Relaxed structures from a DFT study of Ti on an inner site of S in free-standing monolayer TiS3

They can include metastable forms and reference structures, such as a clean host or a free molecule. Learned potentials proposed many of the starting structures, and made any amorphous part.

A slab (S143Ti49, net moment 6 μB), relaxed in HSE06:
192
Lattice="20.373 0 0 0 20.0266 0 0 0 22" pbc="T T F"
S 3.529 1.481 7.982
S 3.534 3.523 7.991
S 6.881 1.48 8.075
S 10.238 1.483 8.108
S 13.619 1.48 8.137
S 20.337 1.474 8.127
S 6.881 3.509 8.074
S 10.238 3.51 8.11
S 13.619 3.507 8.136
S 20.339 3.509 8.098
S 6.758 6.506 8.109
S 10.18 6.493 8.115
S 13.596 6.489 8.126
S 3.419 8.511 8.082
S 6.812 8.53 8.127
S 10.199 8.518 8.124
S 13.592 8.514 8.137
S 20.33 8.506 8.098
S 3.393 11.495 8.125
S 6.787 11.497 8.119
S 10.186 11.495 8.12
S 13.583 11.495 8.126
S 16.975 11.495 8.13
S 20.366 11.493 8.131
S 3.394 13.52 8.122
S 6.788 13.522 8.122
S 10.186 13.52 8.12
S 13.583 13.52 8.127
S 16.974 13.52 8.131
S 20.366 13.518 8.128
S 3.414 16.498 8.069
S 6.806 16.484 8.108
S 10.199 16.494 8.105
S 13.59 16.5 8.123
S 16.964 16.505 8.142
S 20.323 16.495 8.086
S 6.756 18.507 8.086
S 10.182 18.519 8.094
S 13.594 18.525 8.114
S 17.01 18.529 8.145
S 16.98 1.48 8.156
S 16.978 3.51 8.155
S 3.32 6.492 8.243
S 17.016 6.485 8.158
S 16.968 8.509 8.158
S 0.041 18.514 8.238
S 3.314 18.518 8.205
S 0.054 6.489 8.28
Ti 1.805 2.507 9.381
Ti 5.196 2.501 9.516
Ti 8.544 2.498 9.595
Ti 11.904 2.494 9.61
Ti 15.267 2.494 9.648
Ti 18.618 2.498 9.605
Ti 5.107 7.516 9.613
Ti 8.494 7.5 9.606
Ti 11.886 7.5 9.61
Ti 15.277 7.495 9.631
Ti 1.696 12.51 9.605
Ti 5.097 12.51 9.611
Ti 8.49 12.509 9.606
Ti 11.882 12.508 9.61
Ti 15.274 12.508 9.618
Ti 18.665 12.508 9.62
Ti 1.688 17.339 9.633
Ti 5.1 17.494 9.594
Ti 8.494 17.508 9.584
Ti 11.884 17.512 9.597
Ti 15.274 17.518 9.621
Ti 18.663 17.493 9.644
Ti 18.667 7.518 9.657
Ti 1.702 7.677 9.661
S 15.276 0.001 10.521
S 5.161 4.994 10.465
S 8.518 5.003 10.492
S 11.899 4.999 10.498
S 15.279 4.988 10.527
S 5.091 10.012 10.504
S 8.488 10.005 10.502
S 11.885 10.004 10.506
S 15.279 10.002 10.516
S 18.67 10.012 10.521
S 1.697 10.053 10.508
S 1.696 14.969 10.504
S 5.087 15.012 10.503
S 8.488 15.009 10.495
S 11.884 15.008 10.501
S 15.277 15.01 10.512
S 18.667 15 10.516
S 5.11 20.01 10.453
S 8.502 20.013 10.468
S 11.887 20.017 10.489
S 18.685 0.047 10.585
S 18.68 4.944 10.592
S 1.577 0.39 10.714
S 1.573 4.603 10.722
S 6.821 2.487 11.333
S 6.795 17.516 11.345
S 10.183 17.512 11.349
S 3.604 2.477 11.428
S 10.209 2.491 11.362
S 13.593 2.492 11.391
S 17.029 2.492 11.414
S 3.383 7.499 11.371
S 6.786 7.506 11.366
S 10.185 7.508 11.362
S 13.577 7.503 11.375
S 16.974 7.496 11.397
S 0.014 7.552 11.403
S 3.396 12.511 11.369
S 6.792 12.51 11.364
S 10.184 12.507 11.364
S 13.577 12.506 11.37
S 16.972 12.506 11.378
S 20.37 12.509 11.375
S 0.008 17.466 11.389
S 3.376 17.542 11.35
S 13.572 17.513 11.366
S 16.969 17.519 11.389
Ti 1.343 2.513 11.984
Ti 6.837 0 12.227
Ti 3.511 0.051 12.236
Ti 10.18 4.996 12.248
Ti 10.191 20.02 12.243
Ti 3.529 4.961 12.313
Ti 6.779 4.999 12.26
Ti 13.559 4.991 12.27
Ti 16.938 5 12.309
Ti 3.403 10.015 12.268
Ti 6.794 10.006 12.258
Ti 10.185 10.004 12.26
Ti 13.576 10.005 12.268
Ti 16.97 10.01 12.276
Ti 20.368 10.027 12.282
Ti 3.399 15.005 12.267
Ti 6.795 15.014 12.253
Ti 10.185 15.014 12.255
Ti 13.575 15.012 12.264
Ti 16.966 15.007 12.272
Ti 20.364 14.993 12.277
Ti 13.556 20.017 12.266
Ti 16.926 20.002 12.305
Ti 20.274 19.81 12.439
Ti 20.303 5.195 12.453
S 8.484 1.006 13.736
S 8.511 3.985 13.735
S 8.52 6.006 13.734
S 11.866 6.011 13.741
S 1.698 8.995 13.738
S 5.088 8.994 13.743
S 8.484 8.992 13.748
S 18.685 8.996 13.749
S 5.1 11.019 13.75
S 8.488 11.018 13.744
S 11.877 11.019 13.748
S 5.099 14 13.744
S 8.487 14.003 13.743
S 11.876 14 13.747
S 1.69 16.022 13.744
S 5.086 16.025 13.746
S 8.483 16.028 13.74
S 11.879 16.025 13.748
S 18.677 16.028 13.737
S 1.866 19.047 13.719
S 5.179 18.996 13.706
S 8.508 19.007 13.721
S 11.858 19 13.738
S 5.103 0.992 13.767
S 11.865 0.999 13.755
S 15.246 0.992 13.778
S 18.605 1 13.767
S 11.881 3.987 13.758
S 15.264 3.99 13.784
S 18.641 3.987 13.783
S 1.784 5.972 13.813
S 5.201 6.017 13.825
S 15.202 6.014 13.762
S 11.881 8.994 13.755
S 15.282 8.997 13.764
S 1.707 11.02 13.77
S 15.268 11.021 13.756
S 18.665 11.022 13.773
S 1.706 13.997 13.763
S 15.267 13.996 13.755
S 18.667 14.003 13.776
S 15.278 16.021 13.758
S 15.203 18.993 13.762
S 5.18 3.996 13.858
S 18.508 6.02 13.923
S 18.529 18.992 13.942
S 1.56 1.027 14
S 1.637 3.94 14.018

A slab (S143Ti49), relaxed in HSE06:
192
Lattice="20.373 0 0 0 20.0266 0 0 0 22" pbc="T T F"
S 3.52 1.476 8.027
S 3.52 3.512 8.026
S 6.874 1.48 8.106
S 10.235 1.481 8.143
S 20.328 1.477 8.101
S 6.874 3.508 8.107
S 10.234 3.507 8.143
S 20.327 3.511 8.102
S 6.755 6.502 8.14
S 10.18 6.495 8.14
S 3.415 8.516 8.123
S 20.331 8.518 8.125
S 3.416 16.499 8.122
S 20.331 16.497 8.125
S 6.755 18.513 8.14
S 10.18 18.52 8.14
S 13.617 1.482 8.169
S 16.986 1.48 8.185
S 13.617 3.507 8.17
S 16.985 3.508 8.185
S 3.317 6.496 8.249
S 13.591 6.489 8.156
S 17.005 6.49 8.178
S 6.802 8.526 8.157
S 10.195 8.52 8.153
S 13.588 8.514 8.164
S 16.965 8.515 8.182
S 3.394 11.496 8.162
S 6.785 11.495 8.16
S 10.183 11.495 8.157
S 13.58 11.495 8.161
S 16.974 11.496 8.164
S 20.368 11.495 8.165
S 3.394 13.519 8.162
S 6.785 13.52 8.16
S 10.183 13.52 8.157
S 13.58 13.52 8.16
S 16.974 13.521 8.164
S 20.368 13.52 8.165
S 6.802 16.489 8.157
S 10.195 16.495 8.152
S 13.588 16.501 8.164
S 16.965 16.502 8.181
S 3.318 18.519 8.247
S 13.591 18.526 8.156
S 17.005 18.527 8.179
S 0.041 6.498 8.279
S 0.041 18.517 8.277
Ti 1.747 2.494 9.419
Ti 5.176 2.494 9.539
Ti 8.54 2.494 9.625
Ti 11.911 2.494 9.643
Ti 18.669 2.493 9.64
Ti 5.096 7.516 9.644
Ti 8.494 7.504 9.631
Ti 11.886 7.502 9.639
Ti 1.696 12.508 9.643
Ti 8.488 12.508 9.644
Ti 11.881 12.508 9.645
Ti 5.097 17.499 9.644
Ti 8.494 17.511 9.631
Ti 11.886 17.513 9.639
Ti 15.29 2.494 9.671
Ti 15.276 7.497 9.658
Ti 18.662 7.52 9.676
Ti 1.686 7.665 9.678
Ti 5.095 12.508 9.651
Ti 15.273 12.508 9.651
Ti 18.664 12.508 9.654
Ti 1.687 17.351 9.676
Ti 15.276 17.518 9.658
Ti 18.663 17.496 9.676
S 5.098 4.998 10.509
S 8.5 5 10.512
S 11.888 4.998 10.529
S 1.698 10.045 10.545
S 5.087 10.001 10.547
S 8.486 10.003 10.538
S 11.883 10.004 10.54
S 15.276 10.004 10.548
S 1.698 14.971 10.544
S 5.087 15.014 10.546
S 8.486 15.012 10.538
S 11.882 15.011 10.54
S 15.276 15.012 10.548
S 5.099 20.017 10.508
S 8.499 20.015 10.512
S 11.888 20.017 10.529
S 18.689 0.02 10.6
S 15.282 4.991 10.554
S 18.689 4.969 10.601
S 18.669 10.017 10.552
S 18.669 14.999 10.552
S 15.281 20.024 10.554
S 1.603 0.368 10.719
S 1.602 4.621 10.72
S 6.816 2.494 11.363
S 10.207 2.494 11.395
S 13.596 2.494 11.418
S 17.033 2.494 11.439
S 3.374 7.478 11.397
S 6.792 7.496 11.392
S 10.184 7.501 11.392
S 13.576 7.501 11.405
S 16.973 7.5 11.424
S 0.009 7.556 11.422
S 3.396 12.508 11.408
S 6.79 12.508 11.404
S 10.183 12.508 11.402
S 13.576 12.508 11.405
S 16.97 12.508 11.412
S 20.369 12.508 11.41
S 0.01 17.461 11.421
S 3.374 17.538 11.396
S 6.792 17.52 11.392
S 10.184 17.514 11.392
S 13.575 17.514 11.405
S 16.973 17.515 11.423
S 3.588 2.494 11.452
Ti 1.346 2.494 12.02
Ti 3.468 0.034 12.294
Ti 3.467 4.954 12.296
Ti 6.826 4.992 12.269
Ti 10.196 4.995 12.281
Ti 13.57 4.993 12.299
Ti 16.948 5.009 12.331
Ti 3.397 10.013 12.31
Ti 6.794 10.005 12.297
Ti 10.186 10.004 12.295
Ti 13.576 10.005 12.301
Ti 16.968 10.011 12.307
Ti 20.365 10.026 12.314
Ti 3.396 15.002 12.31
Ti 6.794 15.011 12.297
Ti 10.186 15.011 12.295
Ti 13.576 15.01 12.301
Ti 16.968 15.005 12.307
Ti 20.365 14.991 12.314
Ti 6.826 20.023 12.27
Ti 10.196 20.021 12.281
Ti 13.569 20.021 12.299
Ti 16.947 20.005 12.331
Ti 20.291 5.18 12.421
Ti 20.291 19.837 12.42
S 5.1 0.99 13.805
S 8.485 1.006 13.77
S 11.874 1.002 13.788
S 15.269 0.995 13.807
S 18.648 1.003 13.773
S 5.103 3.999 13.805
S 8.485 3.982 13.769
S 11.874 3.987 13.788
S 15.268 3.992 13.807
S 18.65 3.985 13.774
S 1.827 5.99 13.77
S 5.166 6.022 13.754
S 8.507 6.007 13.761
S 11.866 6.012 13.773
S 15.216 6.017 13.792
S 1.691 8.994 13.785
S 5.088 8.994 13.79
S 8.485 8.991 13.784
S 11.88 8.992 13.788
S 15.279 8.996 13.795
S 18.678 8.993 13.778
S 1.703 11.023 13.801
S 5.098 11.019 13.787
S 8.487 11.015 13.783
S 11.877 11.017 13.784
S 15.268 11.021 13.79
S 18.665 11.018 13.809
S 1.703 13.994 13.801
S 5.097 13.996 13.786
S 8.487 14 13.783
S 11.877 13.998 13.784
S 15.268 13.994 13.79
S 18.665 13.999 13.809
S 1.692 16.022 13.785
S 5.087 16.021 13.79
S 8.485 16.025 13.784
S 11.88 16.023 13.788
S 15.279 16.019 13.796
S 18.678 16.024 13.777
S 1.829 19.028 13.769
S 5.166 18.994 13.754
S 8.507 19.008 13.76
S 11.865 19.003 13.773
S 15.215 18.997 13.791
S 18.546 6.019 13.949
S 18.546 18.995 13.947
S 1.623 1.055 13.974
S 1.632 3.935 13.971

A slab (S143Ti49, charge -1, net moment 1 μB), relaxed in r2SCAN+rVV10:
192
Lattice="20.407 0 0 0 20.027 0 0 0 22" pbc="T T F"
S 3.529 1.47 8.013
S 3.529 3.518 8.012
S 6.894 1.473 8.102
S 10.259 1.474 8.143
S 20.377 1.471 8.103
S 6.894 3.512 8.101
S 10.259 3.51 8.142
S 20.375 3.515 8.101
S 6.766 6.491 8.136
S 10.195 6.486 8.138
S 3.414 8.508 8.121
S 10.21 8.522 8.149
S 20.373 8.516 8.123
S 3.415 16.507 8.122
S 20.374 16.497 8.126
S 6.765 18.522 8.139
S 10.196 18.528 8.141
S 13.647 1.474 8.167
S 17.026 1.473 8.183
S 13.646 3.51 8.166
S 17.025 3.511 8.182
S 3.325 6.477 8.238
S 13.61 6.482 8.151
S 17.028 6.482 8.168
S 6.812 8.526 8.151
S 13.608 8.518 8.157
S 16.994 8.518 8.171
S 3.397 11.491 8.155
S 6.796 11.49 8.154
S 10.199 11.49 8.152
S 13.601 11.49 8.155
S 17.002 11.49 8.159
S 20.401 11.49 8.159
S 3.397 13.525 8.158
S 6.795 13.525 8.155
S 10.198 13.526 8.153
S 13.602 13.526 8.156
S 17.002 13.525 8.16
S 20.402 13.525 8.16
S 6.813 16.488 8.155
S 10.211 16.492 8.152
S 13.61 16.496 8.161
S 16.995 16.495 8.175
S 3.325 18.537 8.244
S 13.612 18.531 8.154
S 17.029 18.531 8.171
S 0.032 6.484 8.259
S 0.033 18.529 8.261
Ti 1.77 2.495 9.413
Ti 5.195 2.494 9.556
Ti 8.558 2.493 9.64
Ti 8.505 7.5 9.645
Ti 8.506 17.514 9.648
Ti 11.934 2.493 9.659
Ti 15.317 2.493 9.683
Ti 18.704 2.493 9.658
Ti 5.103 7.508 9.655
Ti 11.904 7.5 9.652
Ti 15.3 7.497 9.666
Ti 18.694 7.517 9.68
Ti 1.688 7.631 9.692
Ti 1.698 12.507 9.657
Ti 5.1 12.507 9.662
Ti 8.5 12.507 9.657
Ti 11.9 12.508 9.658
Ti 15.298 12.507 9.662
Ti 18.697 12.507 9.665
Ti 1.688 17.382 9.695
Ti 5.104 17.505 9.658
Ti 11.905 17.514 9.655
Ti 15.302 17.517 9.67
Ti 18.695 17.497 9.684
S 5.113 4.995 10.521
S 8.517 4.999 10.528
S 11.913 4.997 10.543
S 8.499 10.002 10.547
S 11.901 10.003 10.549
S 8.499 15.012 10.549
S 5.114 20.019 10.522
S 8.517 20.014 10.53
S 11.914 20.016 10.545
S 18.727 0.027 10.601
S 15.312 4.991 10.562
S 18.726 4.96 10.599
S 1.698 10.03 10.553
S 5.092 9.999 10.553
S 15.302 10.003 10.556
S 18.702 10.012 10.56
S 1.699 14.984 10.555
S 5.093 15.015 10.556
S 11.902 15.011 10.551
S 15.302 15.011 10.558
S 18.703 15.002 10.563
S 15.314 20.023 10.565
S 1.613 0.356 10.705
S 1.612 4.633 10.702
S 3.587 2.494 11.443
S 6.832 2.494 11.39
S 10.23 2.493 11.422
S 13.629 2.493 11.444
S 0.003 7.535 11.44
S 3.379 7.471 11.417
S 6.8 7.496 11.415
S 10.2 7.501 11.416
S 13.599 7.501 11.426
S 17.002 7.498 11.439
S 3.399 12.506 11.429
S 6.799 12.507 11.425
S 10.199 12.507 11.424
S 13.599 12.507 11.427
S 16.999 12.507 11.432
S 20.404 12.507 11.432
S 0.004 17.48 11.444
S 3.38 17.543 11.42
S 6.801 17.518 11.418
S 10.201 17.513 11.419
S 13.6 17.513 11.43
S 17.004 17.516 11.443
S 17.069 2.494 11.459
Ti 1.356 2.496 12.053
Ti 3.458 0.024 12.316
Ti 3.455 4.963 12.315
Ti 6.828 4.993 12.294
Ti 10.211 4.994 12.306
Ti 13.596 4.995 12.322
Ti 16.982 5.015 12.344
Ti 3.398 10.006 12.327
Ti 6.802 10.002 12.314
Ti 10.201 10.003 12.314
Ti 13.598 10.004 12.32
Ti 16.998 10.009 12.325
Ti 20.401 10.018 12.334
Ti 3.399 15.007 12.33
Ti 6.802 15.011 12.317
Ti 10.201 15.011 12.317
Ti 13.599 15.01 12.322
Ti 16.998 15.005 12.327
Ti 20.402 14.995 12.337
Ti 6.83 20.021 12.296
Ti 10.212 20.02 12.309
Ti 13.598 20.02 12.325
Ti 16.984 20.001 12.347
Ti 20.332 5.15 12.403
Ti 20.333 19.866 12.404
S 5.108 1.003 13.832
S 8.502 1.011 13.811
S 11.904 1.006 13.829
S 15.313 0.999 13.845
S 18.715 1.007 13.791
S 5.105 3.985 13.831
S 8.501 3.976 13.809
S 11.903 3.982 13.827
S 15.312 3.989 13.842
S 18.708 3.983 13.789
S 1.786 6.017 13.774
S 5.156 6.019 13.806
S 8.518 6.012 13.803
S 11.889 6.017 13.812
S 15.252 6.024 13.83
S 1.697 8.98 13.823
S 5.096 8.983 13.82
S 8.498 8.984 13.818
S 11.9 8.986 13.823
S 15.305 8.989 13.828
S 18.707 8.986 13.817
S 1.702 11.026 13.829
S 5.101 11.018 13.822
S 8.498 11.019 13.818
S 11.896 11.021 13.82
S 15.294 11.024 13.826
S 18.697 11.022 13.84
S 1.703 13.986 13.833
S 5.102 13.993 13.823
S 8.499 13.994 13.82
S 11.897 13.992 13.822
S 15.295 13.989 13.827
S 18.698 13.99 13.841
S 1.697 16.032 13.826
S 5.097 16.029 13.825
S 8.498 16.029 13.821
S 11.9 16.027 13.826
S 15.306 16.024 13.832
S 18.709 16.026 13.821
S 1.784 18.999 13.778
S 5.156 18.996 13.808
S 8.519 19.002 13.806
S 11.89 18.998 13.815
S 15.253 18.991 13.833
S 1.636 1.066 13.988
S 1.621 3.924 13.986
S 18.607 6.029 13.95
S 18.609 18.987 13.952

A slab (S143Ti49, charge -2, net moment 2 μB), relaxed in r2SCAN+rVV10:
192
Lattice="20.407 0 0 0 20.027 0 0 0 22" pbc="T T F"
S 3.527 1.47 8.013
S 3.528 3.518 8.008
S 6.89 1.474 8.104
S 10.257 1.474 8.145
S 20.376 1.472 8.104
S 6.892 3.515 8.105
S 10.258 3.512 8.143
S 20.375 3.516 8.099
S 6.764 6.494 8.124
S 10.195 6.487 8.129
S 13.612 6.483 8.142
S 3.415 8.508 8.11
S 6.814 8.528 8.146
S 10.211 8.523 8.142
S 20.37 8.516 8.113
S 6.795 11.49 8.149
S 10.199 11.489 8.149
S 10.199 13.525 8.148
S 3.414 16.506 8.116
S 6.812 16.488 8.147
S 10.211 16.493 8.145
S 20.372 16.498 8.123
S 6.766 18.523 8.133
S 10.196 18.529 8.135
S 13.613 18.533 8.148
S 13.646 1.475 8.168
S 17.026 1.476 8.183
S 13.647 3.512 8.167
S 17.025 3.515 8.184
S 3.324 6.477 8.231
S 17.031 6.484 8.157
S 13.608 8.519 8.152
S 16.992 8.52 8.166
S 3.397 11.489 8.153
S 13.602 11.489 8.152
S 17.003 11.49 8.154
S 20.402 11.489 8.158
S 3.399 13.525 8.151
S 6.796 13.526 8.151
S 13.603 13.526 8.152
S 17.003 13.527 8.156
S 20.402 13.524 8.153
S 13.609 16.497 8.156
S 16.994 16.498 8.169
S 3.327 18.537 8.237
S 17.031 18.534 8.167
S 0.034 6.484 8.25
S 0.035 18.53 8.256
Ti 1.77 2.496 9.416
Ti 5.19 2.495 9.56
Ti 8.555 2.494 9.643
Ti 5.101 7.51 9.65
Ti 8.504 7.501 9.641
Ti 11.905 7.5 9.649
Ti 8.505 17.514 9.644
Ti 11.932 2.494 9.661
Ti 15.317 2.494 9.686
Ti 18.705 2.495 9.661
Ti 15.303 7.497 9.663
Ti 18.696 7.518 9.676
Ti 1.688 7.634 9.687
Ti 1.698 12.508 9.655
Ti 5.1 12.507 9.66
Ti 8.5 12.507 9.655
Ti 11.9 12.507 9.656
Ti 15.3 12.507 9.661
Ti 18.699 12.508 9.664
Ti 1.689 17.383 9.692
Ti 5.103 17.505 9.654
Ti 11.904 17.515 9.652
Ti 15.302 17.519 9.668
Ti 18.696 17.499 9.682
S 5.11 4.997 10.519
S 8.516 5 10.526
S 11.913 4.997 10.542
S 1.698 10.032 10.55
S 8.499 10.004 10.544
S 11.902 10.005 10.547
S 8.499 15.011 10.546
S 11.902 15.011 10.548
S 5.112 20.018 10.521
S 8.516 20.015 10.529
S 11.913 20.017 10.545
S 18.726 0.028 10.603
S 15.312 4.992 10.562
S 18.726 4.961 10.599
S 5.092 10 10.551
S 15.302 10.005 10.554
S 18.703 10.014 10.558
S 1.699 14.984 10.552
S 5.093 15.015 10.553
S 15.303 15.012 10.555
S 18.703 15.003 10.56
S 15.313 20.023 10.565
S 1.612 0.354 10.706
S 1.609 4.633 10.704
S 3.586 2.496 11.443
S 6.832 2.494 11.39
S 10.228 2.494 11.422
S 13.628 2.495 11.444
S 0.004 7.534 11.438
S 3.38 7.471 11.413
S 6.802 7.496 11.411
S 10.201 7.501 11.412
S 13.6 7.501 11.423
S 17.002 7.499 11.437
S 3.399 12.508 11.426
S 6.799 12.507 11.422
S 10.199 12.507 11.421
S 13.599 12.508 11.424
S 17 12.508 11.43
S 20.404 12.508 11.429
S 0.005 17.481 11.442
S 3.381 17.543 11.417
S 6.802 17.518 11.414
S 10.2 17.513 11.415
S 13.599 17.514 11.426
S 17.003 17.516 11.441
S 17.068 2.495 11.46
Ti 1.351 2.493 12.056
Ti 3.462 0.023 12.315
Ti 3.456 4.962 12.311
Ti 6.828 4.993 12.291
Ti 10.211 4.995 12.304
Ti 13.597 4.996 12.32
Ti 16.983 5.016 12.343
Ti 3.398 10.006 12.324
Ti 6.801 10.002 12.31
Ti 10.201 10.003 12.311
Ti 13.599 10.004 12.317
Ti 16.999 10.008 12.322
Ti 20.402 10.017 12.331
Ti 3.399 15.008 12.326
Ti 6.802 15.013 12.312
Ti 10.201 15.012 12.312
Ti 13.599 15.012 12.318
Ti 16.999 15.007 12.323
Ti 20.403 14.997 12.333
Ti 6.829 20.022 12.297
Ti 10.21 20.021 12.308
Ti 13.596 20.021 12.324
Ti 16.983 20.001 12.347
Ti 20.332 5.15 12.404
Ti 20.332 19.867 12.408
S 5.102 1 13.843
S 8.499 1.01 13.819
S 11.9 1.006 13.835
S 18.704 1.006 13.798
S 5.103 3.986 13.832
S 8.499 3.977 13.81
S 11.901 3.983 13.828
S 15.309 3.99 13.844
S 18.701 3.982 13.791
S 1.791 6.018 13.773
S 5.158 6.02 13.803
S 8.519 6.013 13.801
S 11.89 6.019 13.811
S 15.254 6.026 13.83
S 1.697 8.979 13.822
S 5.096 8.982 13.819
S 8.497 8.984 13.817
S 11.9 8.986 13.822
S 15.306 8.989 13.827
S 18.708 8.985 13.814
S 1.703 11.027 13.829
S 5.101 11.019 13.821
S 8.499 11.02 13.817
S 11.896 11.023 13.819
S 15.295 11.025 13.825
S 18.698 11.022 13.841
S 1.704 13.987 13.832
S 5.103 13.993 13.822
S 8.5 13.995 13.819
S 11.897 13.993 13.82
S 15.296 13.99 13.825
S 18.698 13.992 13.841
S 1.697 16.034 13.824
S 5.096 16.03 13.823
S 8.498 16.031 13.818
S 11.9 16.029 13.823
S 15.306 16.026 13.83
S 18.708 16.029 13.817
S 1.79 18.998 13.782
S 5.161 18.993 13.807
S 8.521 19.002 13.807
S 11.89 18.997 13.816
S 15.253 18.99 13.834
S 15.309 0.998 13.851
S 1.622 1.064 13.992
S 1.616 3.925 13.989
S 18.612 6.029 13.957
S 18.611 18.987 13.963

A slab (S143Ti49, net moment 2 μB), relaxed in r2SCAN+rVV10:
192
Lattice="20.407 0 0 0 20.027 0 0 0 22" pbc="T T F"
S 17.005 1.525 7.542
S 0.033 1.512 7.637
S 6.797 1.511 7.59
S 10.194 1.486 7.604
S 13.596 1.5 7.582
S -0.001 3.544 7.612
S 3.425 3.549 7.628
S 6.819 3.543 7.63
S 10.201 3.521 7.607
S 13.597 3.534 7.598
S 16.992 3.557 7.609
S 16.995 16.441 7.61
S 0.007 16.48 7.622
S 3.408 16.492 7.63
S 6.807 16.455 7.629
S 10.202 16.472 7.604
S 13.595 16.46 7.598
S 6.798 18.489 7.611
S 10.2 18.507 7.605
S 13.598 18.495 7.584
S 17.008 18.474 7.561
S 3.389 1.518 7.651
S 0.001 6.492 7.695
S 3.385 6.494 7.69
S 6.792 6.498 7.655
S 10.201 6.489 7.652
S 13.611 6.492 7.655
S 17.011 6.503 7.659
S 0.001 8.525 7.685
S 3.391 8.527 7.684
S 6.798 8.531 7.665
S 10.203 8.523 7.65
S 13.611 8.526 7.657
S 17.009 8.536 7.678
S 3.391 11.486 7.672
S 6.794 11.474 7.664
S 10.203 11.475 7.652
S 13.612 11.474 7.66
S 17.012 11.473 7.68
S 20.404 11.482 7.683
S 0 13.515 7.687
S 3.39 13.519 7.688
S 6.793 13.508 7.659
S 10.203 13.509 7.651
S 13.613 13.507 7.656
S 17.014 13.505 7.667
S 0.045 18.513 7.677
S 3.383 18.525 7.709
Ti 5.146 2.518 9.116
Ti 8.516 2.501 9.123
Ti 11.9 2.502 9.103
Ti 15.287 2.505 9.093
Ti 18.67 2.511 9.075
Ti 1.71 2.579 9.139
Ti 5.135 17.479 9.139
Ti 8.52 17.487 9.117
Ti 11.901 17.492 9.103
Ti 15.285 17.487 9.091
Ti 18.676 17.484 9.092
Ti 1.694 7.509 9.196
Ti 5.105 7.513 9.17
Ti 8.505 7.505 9.155
Ti 11.905 7.504 9.151
Ti 15.304 7.505 9.165
Ti 18.697 7.512 9.179
Ti 1.695 12.495 9.187
Ti 5.1 12.497 9.171
Ti 8.505 12.494 9.154
Ti 11.905 12.495 9.152
Ti 15.306 12.498 9.168
Ti 18.703 12.5 9.184
Ti 1.711 17.434 9.17
S 18.574 20.017 9.839
S 5.233 20.018 9.934
S 15.242 20.009 9.911
S 8.506 5.001 10.035
S 11.903 4.999 10.023
S 15.305 4.995 10.032
S 18.688 5.002 10.049
S 8.505 14.995 10.035
S 11.903 14.999 10.027
S 15.306 15.006 10.036
S 8.528 20.009 9.994
S 11.902 20.01 9.975
S 1.695 4.989 10.092
S 5.117 5.015 10.055
S 1.694 9.998 10.089
S 5.096 10.005 10.073
S 8.502 10.001 10.056
S 11.906 10 10.054
S 15.308 10.002 10.069
S 18.707 10.005 10.084
S 1.697 14.994 10.071
S 5.1 14.997 10.057
S 18.703 15.007 10.055
S 1.747 0.18 10.151
S 6.827 2.488 10.905
S 10.215 2.491 10.887
S 13.602 2.49 10.87
S 16.993 2.467 10.878
S 3.409 7.504 10.95
S 6.809 7.503 10.932
S 10.206 7.499 10.921
S 13.601 7.498 10.924
S 17.001 7.493 10.946
S 3.399 12.505 10.949
S 6.807 12.501 10.929
S 10.205 12.501 10.921
S 13.602 12.505 10.926
S 17.003 12.514 10.948
S 3.401 17.471 10.939
S 6.831 17.496 10.9
S 10.215 17.504 10.885
S 13.605 17.508 10.871
S 16.997 17.528 10.879
S 20.392 17.468 10.921
S 3.466 2.604 10.959
S 20.315 2.565 10.952
S 20.389 7.496 10.959
S 20.4 12.515 10.962
Ti 20.105 19.772 11.547
Ti 3.711 19.827 11.655
Ti 13.588 20.016 11.741
Ti 16.877 20.015 11.668
Ti 3.439 5.018 11.846
Ti 6.827 5.005 11.818
Ti 10.212 4.995 11.798
Ti 13.597 4.989 11.794
Ti 16.983 4.975 11.818
Ti 20.356 4.984 11.843
Ti 6.808 10.003 11.83
Ti 10.205 10.001 11.821
Ti 13.601 10.001 11.827
Ti 16.999 10.005 11.843
Ti 3.405 14.996 11.843
Ti 6.814 14.997 11.811
Ti 10.208 15.006 11.8
Ti 13.599 15.014 11.797
Ti 16.995 15.034 11.817
Ti 6.909 19.997 11.795
Ti 10.238 20.018 11.767
Ti 3.402 10.005 11.851
Ti 20.401 10.006 11.858
Ti 20.391 15.016 11.851
Ti 1.681 1.663 12.191
S 15.317 1.005 13.236
S 1.679 6.032 13.214
S 15.325 19 13.237
S 18.649 20.002 13.235
S 5.093 0.942 13.271
S 8.533 0.998 13.302
S 11.924 1.005 13.268
S 18.671 3.89 13.295
S 5.148 3.978 13.329
S 8.524 3.971 13.299
S 11.905 3.967 13.294
S 15.285 3.962 13.31
S 8.52 6.005 13.321
S 11.907 6.002 13.304
S 15.287 5.996 13.306
S 5.113 8.981 13.332
S 8.509 8.982 13.324
S 11.902 8.983 13.325
S 15.296 8.985 13.335
S 18.697 8.987 13.349
S 1.7 11.044 13.328
S 5.107 11.015 13.348
S 8.507 11.017 13.328
S 11.899 11.018 13.326
S 15.294 11.02 13.337
S 18.698 11.024 13.349
S 5.122 13.976 13.32
S 8.52 13.99 13.311
S 11.911 13.999 13.304
S 15.298 14.008 13.304
S 5.1 16.009 13.331
S 8.5 16.024 13.305
S 11.895 16.034 13.298
S 15.286 16.042 13.311
S 1.696 16.09 13.3
S 18.688 16.124 13.281
S 5.244 18.936 13.329
S 8.596 18.988 13.286
S 11.945 18.997 13.261
S 1.673 19.527 13.257
S 18.674 5.929 13.382
S 5.115 6.012 13.353
S 1.703 9.008 13.382
S 1.698 14.054 13.384
S 18.686 14.085 13.38
S 1.722 4.009 13.577
S 1.574 1.191 14.458
